Relaxed structures from a DFT study of the etch step *IrF + *F → IrF2(g) (the Ir is an adatom, and takes F from the terrace) on Ir(111) with 3.9 F per nm² on its terrace

They can include metastable forms and reference structures, such as a clean host or a free molecule. Learned potentials proposed many of the starting structures, and made any amorphous part.

A slab (F5Ir65), relaxed in r2SCAN+rVV10 with the first 32 atoms held:
70
Lattice="10.8437 0 0 -5.4218 9.3909 0 0 0 22.5" pbc="T T F"
Ir 0 1.565 6
Ir 2.711 1.565 6
Ir 5.422 1.565 6
Ir 8.133 1.565 6
Ir -1.355 3.913 6
Ir 1.355 3.913 6
Ir 4.066 3.913 6
Ir 6.777 3.913 6
Ir -2.711 6.261 6
Ir 0 6.261 6
Ir 2.711 6.261 6
Ir 5.422 6.261 6
Ir -4.066 8.608 6
Ir -1.355 8.608 6
Ir 1.355 8.608 6
Ir 4.066 8.608 6
Ir 1.355 0.783 8.213
Ir 4.066 0.783 8.213
Ir 6.777 0.783 8.213
Ir 9.488 0.783 8.213
Ir 0 3.13 8.213
Ir 2.711 3.13 8.213
Ir 5.422 3.13 8.213
Ir 8.133 3.13 8.213
Ir -1.356 5.478 8.213
Ir 1.355 5.478 8.213
Ir 4.066 5.478 8.213
Ir 6.777 5.478 8.213
Ir -2.711 7.826 8.213
Ir 0 7.826 8.213
Ir 2.711 7.826 8.213
Ir 5.422 7.826 8.213
Ir -0.002 0.02 10.412
Ir 2.707 0.027 10.409
Ir 5.421 0.023 10.41
Ir 8.128 0.006 10.376
Ir -1.35 2.343 10.404
Ir 6.76 2.359 10.435
Ir 0.012 4.691 10.392
Ir 2.714 4.689 10.36
Ir 5.414 4.685 10.425
Ir 8.115 4.681 10.404
Ir -1.352 7.046 10.37
Ir 1.363 7.032 10.394
Ir 4.055 7.032 10.389
Ir 6.767 7.047 10.376
Ir 1.357 2.349 10.455
Ir 4.059 2.349 10.459
Ir -1.35 3.935 12.548
Ir 2.704 1.527 12.619
Ir 5.435 1.545 12.613
Ir 8.141 1.542 12.551
Ir -0.026 1.561 12.617
Ir 1.286 3.915 12.617
Ir 4.108 3.914 12.61
Ir 6.791 3.934 12.609
Ir -2.703 6.282 12.555
Ir -0.034 6.281 12.561
Ir 2.708 6.34 12.644
Ir 5.444 6.304 12.559
Ir -4.063 8.574 12.556
Ir -1.359 8.568 12.553
Ir 1.364 8.591 12.554
Ir 4.051 8.594 12.556
Ir 2.712 4.666 14.447
F 5.472 1.486 14.532
F -0.1 1.557 14.546
F 2.701 1.665 14.543
F 6.805 3.999 14.539
F 2.71 4.695 16.287

A slab (F5Ir65), relaxed in r2SCAN+rVV10 with the first 32 atoms held:
70
Lattice="10.8437 0 0 -5.4218 9.3909 0 0 0 22.5" pbc="T T F"
Ir 0 1.565 6
Ir 2.711 1.565 6
Ir 5.422 1.565 6
Ir 8.133 1.565 6
Ir -1.355 3.913 6
Ir 1.355 3.913 6
Ir 4.066 3.913 6
Ir 6.777 3.913 6
Ir -2.711 6.261 6
Ir 0 6.261 6
Ir 2.711 6.261 6
Ir 5.422 6.261 6
Ir -4.066 8.608 6
Ir -1.355 8.608 6
Ir 1.355 8.608 6
Ir 4.066 8.608 6
Ir 1.355 0.783 8.213
Ir 4.066 0.783 8.213
Ir 6.777 0.783 8.213
Ir 9.488 0.783 8.213
Ir 0 3.13 8.213
Ir 2.711 3.13 8.213
Ir 5.422 3.13 8.213
Ir 8.133 3.13 8.213
Ir -1.356 5.478 8.213
Ir 1.355 5.478 8.213
Ir 4.066 5.478 8.213
Ir 6.777 5.478 8.213
Ir -2.711 7.826 8.213
Ir 0 7.826 8.213
Ir 2.711 7.826 8.213
Ir 5.422 7.826 8.213
Ir 2.704 0.022 10.392
Ir 6.771 2.336 10.368
Ir 9.491 2.338 10.37
Ir 1.367 2.356 10.416
Ir 4.047 2.361 10.422
Ir -2.715 4.701 10.388
Ir 0.013 4.703 10.42
Ir 2.709 4.698 10.372
Ir 5.402 4.692 10.39
Ir -1.341 7.036 10.402
Ir 1.353 7.023 10.431
Ir 4.051 7.046 10.43
Ir 6.766 7.043 10.374
Ir -0.025 9.377 10.428
Ir 2.723 9.378 10.405
Ir 5.433 9.366 10.456
Ir -2.724 6.194 12.533
Ir -0.027 1.584 12.556
Ir 2.708 1.567 12.597
Ir 5.456 1.573 12.559
Ir 8.126 1.581 12.557
Ir -1.373 3.885 12.557
Ir 1.283 3.877 12.617
Ir 4.153 3.886 12.633
Ir 6.78 3.893 12.561
Ir 5.46 6.25 12.558
Ir -0.029 6.268 12.615
Ir 2.713 6.324 12.622
Ir -4.05 8.6 12.575
Ir -1.347 8.631 12.575
Ir 1.349 8.624 12.56
Ir 4.067 8.612 12.625
F -2.713 8.243 14.242
Ir 2.703 4.693 14.426
F 2.701 1.646 14.541
F -0.004 6.235 14.561
F 4.079 8.607 14.564
F 2.74 4.685 16.266

A slab (F5Ir65), relaxed in r2SCAN+rVV10 with the first 32 atoms held:
70
Lattice="10.8437 0 0 -5.4218 9.3909 0 0 0 22.5" pbc="T T F"
Ir 0 1.565 6
Ir 2.711 1.565 6
Ir 5.422 1.565 6
Ir 8.133 1.565 6
Ir -1.355 3.913 6
Ir 1.355 3.913 6
Ir 4.066 3.913 6
Ir 6.777 3.913 6
Ir -2.711 6.261 6
Ir 0 6.261 6
Ir 2.711 6.261 6
Ir 5.422 6.261 6
Ir -4.066 8.608 6
Ir -1.355 8.608 6
Ir 1.355 8.608 6
Ir 4.066 8.608 6
Ir 1.355 0.783 8.213
Ir 4.066 0.783 8.213
Ir 6.777 0.783 8.213
Ir 9.488 0.783 8.213
Ir 0 3.13 8.213
Ir 2.711 3.13 8.213
Ir 5.422 3.13 8.213
Ir 8.133 3.13 8.213
Ir -1.356 5.478 8.213
Ir 1.355 5.478 8.213
Ir 4.066 5.478 8.213
Ir 6.777 5.478 8.213
Ir -2.711 7.826 8.213
Ir 0 7.826 8.213
Ir 2.711 7.826 8.213
Ir 5.422 7.826 8.213
Ir -0.007 0.011 10.382
Ir 2.709 0.021 10.4
Ir 5.422 0.004 10.386
Ir 8.131 0.019 10.402
Ir 6.788 2.343 10.405
Ir 1.363 2.358 10.418
Ir 4.047 2.358 10.419
Ir 9.474 2.361 10.436
Ir -2.696 4.685 10.412
Ir 2.704 4.696 10.367
Ir 5.408 4.692 10.391
Ir -1.342 7.036 10.402
Ir 1.352 7.025 10.417
Ir 4.051 7.036 10.387
Ir 6.775 7.038 10.371
Ir -0.004 4.696 10.451
Ir 0.012 1.534 12.555
Ir 2.712 1.53 12.619
Ir 8.118 1.548 12.612
Ir 5.418 1.557 12.554
Ir -1.367 3.917 12.612
Ir 1.312 3.876 12.607
Ir 4.143 3.888 12.63
Ir 6.753 3.934 12.552
Ir -2.739 6.288 12.553
Ir -0.021 6.298 12.614
Ir 2.732 6.344 12.626
Ir 5.454 6.283 12.561
Ir -4.077 8.592 12.558
Ir -1.357 8.613 12.552
Ir 1.346 8.612 12.551
Ir 4.088 8.597 12.553
Ir 2.695 4.692 14.426
F 8.081 1.496 14.539
F -1.399 3.927 14.529
F 2.697 1.647 14.57
F 0.092 6.286 14.551
F 2.724 4.728 16.265

A slab (F3Ir64), relaxed in r2SCAN+rVV10 with the first 32 atoms held:
67
Lattice="10.8437 0 0 -5.4218 9.3909 0 0 0 22.5" pbc="T T F"
Ir 0 1.565 6
Ir 2.711 1.565 6
Ir 5.422 1.565 6
Ir 8.133 1.565 6
Ir -1.355 3.913 6
Ir 1.355 3.913 6
Ir 4.066 3.913 6
Ir 6.777 3.913 6
Ir -2.711 6.261 6
Ir 0 6.261 6
Ir 2.711 6.261 6
Ir 5.422 6.261 6
Ir -4.066 8.608 6
Ir -1.355 8.608 6
Ir 1.355 8.608 6
Ir 4.066 8.608 6
Ir 1.355 0.783 8.213
Ir 4.066 0.783 8.213
Ir 6.777 0.783 8.213
Ir 9.488 0.783 8.213
Ir 0 3.13 8.213
Ir 2.711 3.13 8.213
Ir 5.422 3.13 8.213
Ir 8.133 3.13 8.213
Ir -1.356 5.478 8.213
Ir 1.355 5.478 8.213
Ir 4.066 5.478 8.213
Ir 6.777 5.478 8.213
Ir -2.711 7.826 8.213
Ir 0 7.826 8.213
Ir 2.711 7.826 8.213
Ir 5.422 7.826 8.213
Ir 2.708 0.014 10.41
Ir 5.418 0.002 10.391
Ir 8.13 0.014 10.411
Ir 10.84 0.004 10.385
Ir 1.362 2.344 10.408
Ir 4.053 2.343 10.41
Ir 6.786 2.342 10.411
Ir 9.477 2.345 10.409
Ir -0.003 4.707 10.409
Ir 2.706 4.697 10.385
Ir 5.418 4.692 10.379
Ir 8.13 4.697 10.386
Ir -4.065 7.048 10.379
Ir -1.347 7.039 10.411
Ir 1.341 7.039 10.411
Ir 4.058 7.048 10.379
Ir -0.001 1.556 12.555
Ir 2.708 1.566 12.625
Ir 5.42 1.561 12.557
Ir 8.132 1.566 12.625
Ir -1.364 3.917 12.555
Ir 1.362 3.917 12.555
Ir 4.075 3.934 12.56
Ir 6.767 3.933 12.559
Ir -2.734 6.259 12.559
Ir -0.001 6.26 12.625
Ir 2.732 6.258 12.56
Ir 5.421 6.261 12.564
Ir -4.08 8.59 12.56
Ir -1.353 8.612 12.557
Ir 1.35 8.611 12.557
Ir 4.079 8.591 12.56
F 2.695 1.576 14.566
F 8.138 1.57 14.565
F -0.005 6.248 14.565

A slab (F5Ir65), relaxed in r2SCAN+rVV10 with the first 32 atoms held:
70
Lattice="10.8437 0 0 -5.4218 9.3909 0 0 0 22.5" pbc="T T F"
Ir 0 1.565 6
Ir 2.711 1.565 6
Ir 5.422 1.565 6
Ir 8.133 1.565 6
Ir -1.355 3.913 6
Ir 1.355 3.913 6
Ir 4.066 3.913 6
Ir 6.777 3.913 6
Ir -2.711 6.261 6
Ir 0 6.261 6
Ir 2.711 6.261 6
Ir 5.422 6.261 6
Ir -4.066 8.608 6
Ir -1.355 8.608 6
Ir 1.355 8.608 6
Ir 4.066 8.608 6
Ir 1.355 0.783 8.213
Ir 4.066 0.783 8.213
Ir 6.777 0.783 8.213
Ir 9.488 0.783 8.213
Ir 0 3.13 8.213
Ir 2.711 3.13 8.213
Ir 5.422 3.13 8.213
Ir 8.133 3.13 8.213
Ir -1.356 5.478 8.213
Ir 1.355 5.478 8.213
Ir 4.066 5.478 8.213
Ir 6.777 5.478 8.213
Ir -2.711 7.826 8.213
Ir 0 7.826 8.213
Ir 2.711 7.826 8.213
Ir 5.422 7.826 8.213
Ir 2.71 0.013 10.386
Ir 8.129 0.012 10.403
Ir 10.839 0.001 10.381
Ir 6.791 2.34 10.404
Ir 9.473 2.346 10.403
Ir 1.353 2.372 10.399
Ir 4.06 2.37 10.399
Ir -2.712 4.708 10.415
Ir -0.001 4.713 10.409
Ir 2.705 4.703 10.379
Ir 5.414 4.695 10.386
Ir -4.054 7.034 10.404
Ir -1.36 7.027 10.437
Ir 1.339 7.028 10.417
Ir 4.059 7.037 10.383
Ir -0.001 9.389 10.386
Ir 0.009 1.538 12.559
Ir 2.708 1.542 12.58
Ir 5.413 1.545 12.558
Ir 8.132 1.557 12.619
Ir -1.349 3.889 12.551
Ir 1.293 3.851 12.63
Ir 4.148 3.873 12.633
Ir 6.763 3.905 12.55
Ir -2.732 6.26 12.612
Ir 0.001 6.266 12.61
Ir 2.734 6.311 12.617
Ir 5.421 6.272 12.553
Ir -4.073 8.621 12.555
Ir -1.355 8.638 12.558
Ir 1.354 8.601 12.556
Ir 4.081 8.586 12.558
Ir 2.723 4.44 14.481
F -2.785 6.245 14.537
F 0.041 6.204 14.537
F 8.134 1.559 14.554
F 2.926 5.859 15.709
F 2.587 3.39 16.037

A slab (F5Ir65), relaxed in r2SCAN+rVV10 with the first 32 atoms held:
70
Lattice="10.8437 0 0 -5.4218 9.3909 0 0 0 22.5" pbc="T T F"
Ir 0 1.565 6
Ir 2.711 1.565 6
Ir 5.422 1.565 6
Ir 8.133 1.565 6
Ir -1.355 3.913 6
Ir 1.355 3.913 6
Ir 4.066 3.913 6
Ir 6.777 3.913 6
Ir -2.711 6.261 6
Ir 0 6.261 6
Ir 2.711 6.261 6
Ir 5.422 6.261 6
Ir -4.066 8.608 6
Ir -1.355 8.608 6
Ir 1.355 8.608 6
Ir 4.066 8.608 6
Ir 1.355 0.783 8.213
Ir 4.066 0.783 8.213
Ir 6.777 0.783 8.213
Ir 9.488 0.783 8.213
Ir 0 3.13 8.213
Ir 2.711 3.13 8.213
Ir 5.422 3.13 8.213
Ir 8.133 3.13 8.213
Ir -1.356 5.478 8.213
Ir 1.355 5.478 8.213
Ir 4.066 5.478 8.213
Ir 6.777 5.478 8.213
Ir -2.711 7.826 8.213
Ir 0 7.826 8.213
Ir 2.711 7.826 8.213
Ir 5.422 7.826 8.213
Ir 2.707 0.003 10.378
Ir 8.144 0.013 10.439
Ir 6.787 2.342 10.407
Ir 9.466 2.344 10.407
Ir 1.352 2.351 10.381
Ir 4.06 2.359 10.387
Ir -2.711 4.711 10.419
Ir 0.014 4.688 10.405
Ir 2.719 4.697 10.37
Ir 5.41 4.7 10.386
Ir -4.057 7.035 10.409
Ir -1.357 7.028 10.419
Ir 1.369 7.037 10.401
Ir 4.064 7.059 10.404
Ir 0.003 9.39 10.383
Ir 5.406 9.383 10.405
Ir 0.027 1.575 12.549
Ir 2.712 1.547 12.561
Ir 5.387 1.577 12.559
Ir 8.116 1.585 12.613
Ir -1.363 3.917 12.559
Ir 1.289 3.854 12.621
Ir 4.063 3.91 12.631
Ir 6.733 3.918 12.556
Ir -2.709 6.265 12.619
Ir 0.023 6.253 12.596
Ir 2.713 6.338 12.605
Ir 5.43 6.252 12.551
Ir -4.048 8.627 12.552
Ir -1.352 8.631 12.559
Ir 1.307 8.616 12.56
Ir 4.081 8.601 12.605
F 8.095 1.625 14.536
Ir 2.292 4.944 14.513
F 4.142 8.569 14.533
F -2.73 6.304 14.552
F 3.515 4.248 15.766
F 1.328 5.47 16.032

A slab (F5Ir65), relaxed in r2SCAN+rVV10 with the first 32 atoms held:
70
Lattice="10.8437 0 0 -5.4218 9.3909 0 0 0 22.5" pbc="T T F"
Ir 0 1.565 6
Ir 2.711 1.565 6
Ir 5.422 1.565 6
Ir 8.133 1.565 6
Ir -1.355 3.913 6
Ir 1.355 3.913 6
Ir 4.066 3.913 6
Ir 6.777 3.913 6
Ir -2.711 6.261 6
Ir 0 6.261 6
Ir 2.711 6.261 6
Ir 5.422 6.261 6
Ir -4.066 8.608 6
Ir -1.355 8.608 6
Ir 1.355 8.608 6
Ir 4.066 8.608 6
Ir 1.355 0.783 8.213
Ir 4.066 0.783 8.213
Ir 6.777 0.783 8.213
Ir 9.488 0.783 8.213
Ir 0 3.13 8.213
Ir 2.711 3.13 8.213
Ir 5.422 3.13 8.213
Ir 8.133 3.13 8.213
Ir -1.356 5.478 8.213
Ir 1.355 5.478 8.213
Ir 4.066 5.478 8.213
Ir 6.777 5.478 8.213
Ir -2.711 7.826 8.213
Ir 0 7.826 8.213
Ir 2.711 7.826 8.213
Ir 5.422 7.826 8.213
Ir 2.707 0.014 10.396
Ir 5.423 0 10.384
Ir 8.127 0.012 10.406
Ir 6.802 2.343 10.401
Ir 9.495 2.328 10.445
Ir 1.351 2.363 10.408
Ir 4.062 2.366 10.397
Ir -2.707 4.712 10.411
Ir 0.004 4.698 10.389
Ir 2.711 4.706 10.374
Ir 5.426 4.703 10.377
Ir -1.368 7.039 10.413
Ir 1.357 7.038 10.388
Ir 4.06 7.038 10.38
Ir 5.417 9.388 10.378
Ir -4.052 7.066 10.452
Ir 6.766 3.91 12.545
Ir 4.03 8.545 12.541
Ir -0.014 1.514 12.586
Ir 5.434 1.533 12.558
Ir 2.764 1.613 12.593
Ir 8.121 1.559 12.616
Ir -1.34 3.923 12.555
Ir 1.266 3.884 12.61
Ir 4.173 3.887 12.61
Ir 2.708 6.235 12.635
Ir -2.706 6.261 12.622
Ir 0.003 6.266 12.561
Ir 5.413 6.253 12.555
Ir -4.089 8.618 12.587
Ir -1.34 8.628 12.56
Ir 1.342 8.571 12.563
F 0.76 0.437 14.296
F 8.154 1.537 14.55
Ir 2.714 4.061 14.508
F -2.716 6.243 14.557
F 2.634 5.409 15.821
F 2.809 2.887 15.969
